Relaxed structures from a DFT study of CH3C(CH3)C(CH3)CH3 adsorbed on Al-terminated RuAl(100)

They can include metastable forms and reference structures, such as a clean host or a free molecule. Learned potentials proposed many of the starting structures, and made any amorphous part.

A slab (Al48C6H12Ru36), relaxed in rev-vdW-DF2 with the first 48 atoms held:
102
Lattice="10.7907 0 0 -4.1503 9.9606 0 0 0 27.5" pbc="T T F"
Al 0 0 6
Al 4.15 0.83 6
Al 8.3 1.66 6
Al 1.66 2.49 6
Al 5.81 3.32 6
Al -0.83 4.15 6
Al 3.32 4.98 6
Al 7.471 5.81 6
Al 0.83 6.64 6
Al 4.98 7.471 6
Al -1.66 8.3 6
Al 2.49 9.131 6
Ru 2.075 0.415 7.496
Ru 6.225 1.245 7.496
Ru -0.415 2.075 7.496
Ru 3.735 2.905 7.496
Ru 7.886 3.735 7.496
Ru 1.245 4.565 7.496
Ru 5.395 5.395 7.496
Ru -1.245 6.225 7.496
Ru 2.905 7.056 7.496
Ru 7.055 7.886 7.496
Ru 0.415 8.716 7.496
Ru 4.565 9.546 7.496
Al 0 0 8.993
Al 4.15 0.83 8.993
Al 8.3 1.66 8.993
Al 1.66 2.49 8.993
Al 5.81 3.32 8.993
Al -0.83 4.15 8.993
Al 3.32 4.98 8.993
Al 7.471 5.81 8.993
Al 0.83 6.64 8.993
Al 4.98 7.471 8.993
Al -1.66 8.3 8.993
Al 2.49 9.131 8.993
Ru 2.075 0.415 10.489
Ru 6.225 1.245 10.489
Ru -0.415 2.075 10.489
Ru 3.735 2.905 10.489
Ru 7.886 3.735 10.489
Ru 1.245 4.565 10.489
Ru 5.395 5.395 10.489
Ru -1.245 6.225 10.489
Ru 2.905 7.056 10.489
Ru 7.055 7.886 10.489
Ru 0.415 8.716 10.489
Ru 4.565 9.546 10.489
Al 4.149 0.836 11.971
Al 8.297 1.654 11.975
Al 1.658 2.503 11.975
Al 5.812 3.307 11.976
Al -0.827 4.156 11.975
Al 3.322 4.974 11.971
Al 7.483 5.814 11.976
Al 0.827 6.636 11.988
Al 4.987 7.471 11.971
Al -1.667 8.299 11.971
Al 2.493 9.135 11.988
Al 6.627 9.957 11.976
Ru 2.06 0.425 13.527
Ru 6.229 1.214 13.546
Ru -0.419 2.078 13.523
Ru 3.735 2.905 13.533
Ru 7.89 3.732 13.523
Ru 1.242 4.597 13.546
Ru 5.41 5.385 13.527
Ru -1.214 6.235 13.548
Ru 2.897 7.06 13.486
Ru 7.055 7.885 13.535
Ru 0.423 8.711 13.486
Ru 4.534 9.536 13.548
Al 4.149 0.802 14.781
Al 8.295 1.651 14.802
Al 1.655 2.516 14.793
Al 5.815 3.294 14.793
Al -0.824 4.159 14.802
Al 3.321 5.009 14.781
Al 7.496 5.815 14.794
Al 4.954 7.458 14.782
Al -1.634 8.313 14.782
Al 6.614 9.956 14.794
Al 0.877 6.708 15.044
Al 2.443 9.063 15.043
C 1.202 7.229 17.024
C 2.115 8.544 17.024
H 4.084 7.535 17.208
H -0.768 8.238 17.201
H 4.653 0.088 17.285
H 2.815 5.727 17.292
H -0.769 6.516 17.633
H 4.086 9.257 17.635
H 6.283 0.662 17.688
H 1.185 5.151 17.689
C 1.847 6.034 17.738
C -0.167 7.44 17.686
C 3.483 8.335 17.689
C 1.469 9.742 17.735
H 2.05 6.227 18.809
H -0.096 7.721 18.755
H 3.409 8.056 18.759
H 1.262 9.55 18.806

A slab (Al48C6H12Ru36), relaxed in rev-vdW-DF2 with the first 48 atoms held:
102
Lattice="10.7907 0 0 -4.1503 9.9606 0 0 0 27.5" pbc="T T F"
Al 0 0 6
Al 4.15 0.83 6
Al 8.3 1.66 6
Al 1.66 2.49 6
Al 5.81 3.32 6
Al -0.83 4.15 6
Al 3.32 4.98 6
Al 7.471 5.81 6
Al 0.83 6.64 6
Al 4.98 7.471 6
Al -1.66 8.3 6
Al 2.49 9.131 6
Ru 2.075 0.415 7.496
Ru 6.225 1.245 7.496
Ru -0.415 2.075 7.496
Ru 3.735 2.905 7.496
Ru 7.886 3.735 7.496
Ru 1.245 4.565 7.496
Ru 5.395 5.395 7.496
Ru -1.245 6.225 7.496
Ru 2.905 7.056 7.496
Ru 7.055 7.886 7.496
Ru 0.415 8.716 7.496
Ru 4.565 9.546 7.496
Al 0 0 8.993
Al 4.15 0.83 8.993
Al 8.3 1.66 8.993
Al 1.66 2.49 8.993
Al 5.81 3.32 8.993
Al -0.83 4.15 8.993
Al 3.32 4.98 8.993
Al 7.471 5.81 8.993
Al 0.83 6.64 8.993
Al 4.98 7.471 8.993
Al -1.66 8.3 8.993
Al 2.49 9.131 8.993
Ru 2.075 0.415 10.489
Ru 6.225 1.245 10.489
Ru -0.415 2.075 10.489
Ru 3.735 2.905 10.489
Ru 7.886 3.735 10.489
Ru 1.245 4.565 10.489
Ru 5.395 5.395 10.489
Ru -1.245 6.225 10.489
Ru 2.905 7.056 10.489
Ru 7.055 7.886 10.489
Ru 0.415 8.716 10.489
Ru 4.565 9.546 10.489
Al 4.148 0.827 11.968
Al 8.3 1.66 11.966
Al 1.661 2.486 11.968
Al 5.81 3.32 11.966
Al -0.831 4.154 11.967
Al 3.321 4.98 11.966
Al 7.472 5.813 11.967
Al 0.828 6.643 11.967
Al 4.983 7.471 11.969
Al -1.66 8.3 11.975
Al 2.487 9.129 11.969
Al -4.148 9.959 11.967
Ru 2.075 0.409 13.542
Ru 6.226 1.246 13.529
Ru -0.417 2.076 13.526
Ru 3.736 2.906 13.529
Ru 7.884 3.734 13.529
Ru 1.247 4.564 13.526
Ru 5.394 5.394 13.529
Ru -1.246 6.231 13.541
Ru 2.907 7.054 13.53
Ru 7.059 7.886 13.539
Ru 0.41 8.714 13.541
Ru 4.562 9.547 13.53
Al 10.787 0.001 14.782
Al 4.153 0.831 14.783
Al 8.3 1.661 14.795
Al 1.659 2.489 14.787
Al 5.81 3.32 14.796
Al -0.83 4.151 14.786
Al 3.32 4.979 14.795
Al 7.467 5.809 14.782
Al 0.833 6.639 14.783
Al 4.983 7.471 14.791
Al -1.662 8.3 14.841
Al 2.486 9.13 14.792
H 0.747 0.379 17.478
H 3.039 0.922 17.454
H -2.263 5.691 17.452
H 0.023 6.239 17.488
H 6.759 8.71 17.832
H 7.224 6.824 17.897
H 0.648 7.867 17.853
H 0.184 9.754 17.932
C -1.527 7.629 18.04
C -1.858 8.948 18.041
C 3.303 0.099 18.143
C -2.54 6.519 18.13
C -0.111 7.127 18.132
C -3.275 9.449 18.121
H 8.249 6.09 19.149
H -3.505 9.782 19.149
H 3.283 0.534 19.159
H 0.109 6.791 19.162

A slab (Al48C6H12Ru36), relaxed in rev-vdW-DF2 with the first 48 atoms held:
102
Lattice="10.7907 0 0 -4.1503 9.9606 0 0 0 27.5" pbc="T T F"
Al 0 0 6
Al 4.15 0.83 6
Al 8.3 1.66 6
Al 1.66 2.49 6
Al 5.81 3.32 6
Al -0.83 4.15 6
Al 3.32 4.98 6
Al 7.471 5.81 6
Al 0.83 6.64 6
Al 4.98 7.471 6
Al -1.66 8.3 6
Al 2.49 9.131 6
Ru 2.075 0.415 7.496
Ru 6.225 1.245 7.496
Ru -0.415 2.075 7.496
Ru 3.735 2.905 7.496
Ru 7.886 3.735 7.496
Ru 1.245 4.565 7.496
Ru 5.395 5.395 7.496
Ru -1.245 6.225 7.496
Ru 2.905 7.056 7.496
Ru 7.055 7.886 7.496
Ru 0.415 8.716 7.496
Ru 4.565 9.546 7.496
Al 0 0 8.993
Al 4.15 0.83 8.993
Al 8.3 1.66 8.993
Al 1.66 2.49 8.993
Al 5.81 3.32 8.993
Al -0.83 4.15 8.993
Al 3.32 4.98 8.993
Al 7.471 5.81 8.993
Al 0.83 6.64 8.993
Al 4.98 7.471 8.993
Al -1.66 8.3 8.993
Al 2.49 9.131 8.993
Ru 2.075 0.415 10.489
Ru 6.225 1.245 10.489
Ru -0.415 2.075 10.489
Ru 3.735 2.905 10.489
Ru 7.886 3.735 10.489
Ru 1.245 4.565 10.489
Ru 5.395 5.395 10.489
Ru -1.245 6.225 10.489
Ru 2.905 7.056 10.489
Ru 7.055 7.886 10.489
Ru 0.415 8.716 10.489
Ru 4.565 9.546 10.489
Al -0.001 0.014 11.976
Al 4.151 0.816 11.976
Al 8.305 1.665 11.975
Al 1.662 2.483 11.971
Al 5.823 3.323 11.975
Al -0.833 4.145 11.987
Al 3.327 4.981 11.97
Al 7.464 5.81 11.97
Al 0.833 6.645 11.987
Al 4.968 7.467 11.975
Al -1.662 8.308 11.971
Al 2.486 9.125 11.975
Ru 2.075 0.415 13.536
Ru 6.23 1.242 13.522
Ru -0.418 2.108 13.548
Ru 3.75 2.895 13.527
Ru 7.915 3.744 13.545
Ru 1.237 4.571 13.486
Ru 5.395 5.395 13.531
Ru -1.237 6.22 13.485
Ru 2.876 7.046 13.545
Ru 7.04 7.896 13.527
Ru 0.418 8.682 13.548
Ru 4.561 9.549 13.523
Al -0.006 0.027 14.793
Al 4.156 0.804 14.793
Al 8.306 1.669 14.802
Al 1.662 2.519 14.782
Al 5.836 3.325 14.793
Al 3.294 4.969 14.78
Al 7.496 5.822 14.78
Al 4.955 7.465 14.793
Al -1.662 8.271 14.782
Al 2.484 9.122 14.802
Al -0.788 4.221 15.044
Al 0.788 6.57 15.043
C -0.418 4.713 17.023
C 0.416 6.08 17.023
H 1.306 3.321 17.159
H -1.308 7.474 17.151
H 2.438 5.219 17.338
H 8.351 5.577 17.335
H -0.261 2.617 17.614
H 0.259 8.176 17.61
C 0.34 3.542 17.662
H 8.489 3.849 17.71
H 2.297 6.946 17.71
C -0.343 7.253 17.658
C -1.762 4.811 17.762
C 1.758 5.984 17.764
H 0.59 3.713 18.727
H -0.598 7.083 18.723
H -1.648 5.06 18.836
H 1.644 5.735 18.837

A slab (Al48C6H12Ru36), relaxed in rev-vdW-DF2 with the first 48 atoms held:
102
Lattice="10.7907 0 0 -4.1503 9.9606 0 0 0 27.5" pbc="T T F"
Al 0 0 6
Al 4.15 0.83 6
Al 8.3 1.66 6
Al 1.66 2.49 6
Al 5.81 3.32 6
Al -0.83 4.15 6
Al 3.32 4.98 6
Al 7.471 5.81 6
Al 0.83 6.64 6
Al 4.98 7.471 6
Al -1.66 8.3 6
Al 2.49 9.131 6
Ru 2.075 0.415 7.496
Ru 6.225 1.245 7.496
Ru -0.415 2.075 7.496
Ru 3.735 2.905 7.496
Ru 7.886 3.735 7.496
Ru 1.245 4.565 7.496
Ru 5.395 5.395 7.496
Ru -1.245 6.225 7.496
Ru 2.905 7.056 7.496
Ru 7.055 7.886 7.496
Ru 0.415 8.716 7.496
Ru 4.565 9.546 7.496
Al 0 0 8.993
Al 4.15 0.83 8.993
Al 8.3 1.66 8.993
Al 1.66 2.49 8.993
Al 5.81 3.32 8.993
Al -0.83 4.15 8.993
Al 3.32 4.98 8.993
Al 7.471 5.81 8.993
Al 0.83 6.64 8.993
Al 4.98 7.471 8.993
Al -1.66 8.3 8.993
Al 2.49 9.131 8.993
Ru 2.075 0.415 10.489
Ru 6.225 1.245 10.489
Ru -0.415 2.075 10.489
Ru 3.735 2.905 10.489
Ru 7.886 3.735 10.489
Ru 1.245 4.565 10.489
Ru 5.395 5.395 10.489
Ru -1.245 6.225 10.489
Ru 2.905 7.056 10.489
Ru 7.055 7.886 10.489
Ru 0.415 8.716 10.489
Ru 4.565 9.546 10.489
Al 0.004 0.001 11.968
Al 4.15 0.83 11.975
Al 8.296 1.659 11.967
Al 1.663 2.489 11.967
Al 5.809 3.317 11.968
Al -0.83 4.151 11.966
Al 3.321 4.977 11.969
Al 7.471 5.81 11.966
Al 0.83 6.644 11.969
Al 4.98 7.47 11.966
Al -1.658 8.303 11.968
Al 2.487 9.132 11.967
Ru 2.08 0.417 13.542
Ru 6.22 1.244 13.541
Ru -0.416 2.077 13.526
Ru 3.736 2.901 13.54
Ru 7.886 3.737 13.529
Ru 1.243 4.567 13.53
Ru 5.396 5.397 13.529
Ru -1.246 6.224 13.529
Ru 2.907 7.054 13.53
Ru 7.055 7.884 13.529
Ru 0.414 8.72 13.54
Ru 4.567 9.544 13.526
Al 0 0.001 14.787
Al 4.15 0.83 14.842
Al 8.3 1.659 14.787
Al 1.658 2.493 14.783
Al 5.811 3.323 14.782
Al -0.831 4.15 14.795
Al 3.321 4.977 14.792
Al 7.471 5.81 14.796
Al 0.829 6.644 14.792
Al 4.982 7.471 14.795
Al -1.66 8.298 14.783
Al 2.492 9.128 14.782
H 6.714 0.088 17.467
H 1.596 1.578 17.466
H 6.307 2.405 17.47
H -2.154 9.222 17.477
H 2.822 2.804 17.885
H 4.735 3.139 17.879
H -0.579 8.487 17.871
H 1.336 8.822 17.877
C 3.484 0.715 18.041
C 4.823 0.95 18.041
C 2.448 1.803 18.133
C 5.426 2.327 18.133
C -1.268 9.298 18.133
C 1.709 9.821 18.131
H 2.031 1.845 19.156
H 5.798 2.511 19.157
H -1.632 9.11 19.16
H 2.124 9.775 19.154

A slab (Al48C6H12Ru36), relaxed in rev-vdW-DF2 with the first 48 atoms held:
102
Lattice="10.7907 0 0 -4.1503 9.9606 0 0 0 27.5" pbc="T T F"
Al 0 0 6
Al 4.15 0.83 6
Al 8.3 1.66 6
Al 1.66 2.49 6
Al 5.81 3.32 6
Al -0.83 4.15 6
Al 3.32 4.98 6
Al 7.471 5.81 6
Al 0.83 6.64 6
Al 4.98 7.471 6
Al -1.66 8.3 6
Al 2.49 9.131 6
Ru 2.075 0.415 7.496
Ru 6.225 1.245 7.496
Ru -0.415 2.075 7.496
Ru 3.735 2.905 7.496
Ru 7.886 3.735 7.496
Ru 1.245 4.565 7.496
Ru 5.395 5.395 7.496
Ru -1.245 6.225 7.496
Ru 2.905 7.056 7.496
Ru 7.055 7.886 7.496
Ru 0.415 8.716 7.496
Ru 4.565 9.546 7.496
Al 0 0 8.993
Al 4.15 0.83 8.993
Al 8.3 1.66 8.993
Al 1.66 2.49 8.993
Al 5.81 3.32 8.993
Al -0.83 4.15 8.993
Al 3.32 4.98 8.993
Al 7.471 5.81 8.993
Al 0.83 6.64 8.993
Al 4.98 7.471 8.993
Al -1.66 8.3 8.993
Al 2.49 9.131 8.993
Ru 2.075 0.415 10.489
Ru 6.225 1.245 10.489
Ru -0.415 2.075 10.489
Ru 3.735 2.905 10.489
Ru 7.886 3.735 10.489
Ru 1.245 4.565 10.489
Ru 5.395 5.395 10.489
Ru -1.245 6.225 10.489
Ru 2.905 7.056 10.489
Ru 7.055 7.886 10.489
Ru 0.415 8.716 10.489
Ru 4.565 9.546 10.489
Al 4.148 0.828 11.968
Al 8.3 1.66 11.966
Al 1.661 2.486 11.968
Al 5.81 3.32 11.966
Al -0.831 4.154 11.968
Al 3.321 4.98 11.966
Al 7.472 5.813 11.968
Al 0.828 6.643 11.967
Al 4.983 7.471 11.969
Al -1.66 8.3 11.975
Al 2.487 9.13 11.969
Al -4.148 9.959 11.967
Ru 2.076 0.41 13.541
Ru 6.226 1.246 13.529
Ru -0.417 2.076 13.526
Ru 3.737 2.906 13.529
Ru 7.884 3.734 13.529
Ru 1.247 4.565 13.526
Ru 5.394 5.394 13.529
Ru -1.246 6.231 13.541
Ru 2.907 7.054 13.53
Ru 7.059 7.886 13.54
Ru 0.411 8.714 13.54
Ru 4.563 9.547 13.53
Al 10.787 0.001 14.782
Al 4.153 0.831 14.783
Al 8.301 1.662 14.795
Al 1.659 2.489 14.787
Al 5.81 3.32 14.796
Al -0.83 4.151 14.787
Al 3.32 4.979 14.795
Al 7.468 5.809 14.782
Al 0.833 6.639 14.783
Al 4.984 7.471 14.791
Al -1.661 8.3 14.841
Al 2.487 9.13 14.792
H 0.792 0.402 17.459
H 3.083 0.935 17.472
H -2.28 5.703 17.468
H 0.011 6.235 17.465
H 7.219 6.864 17.873
H 0.66 7.842 17.885
H 6.782 8.756 17.88
H 0.223 9.735 17.878
C -1.522 7.637 18.04
C -1.827 8.961 18.04
C 3.355 0.093 18.133
C -2.554 6.544 18.13
C -0.115 7.108 18.132
C -3.234 9.49 18.128
H -3.437 9.861 19.15
H 3.381 0.505 19.159
H 8.209 6.131 19.154
H 0.085 6.739 19.155
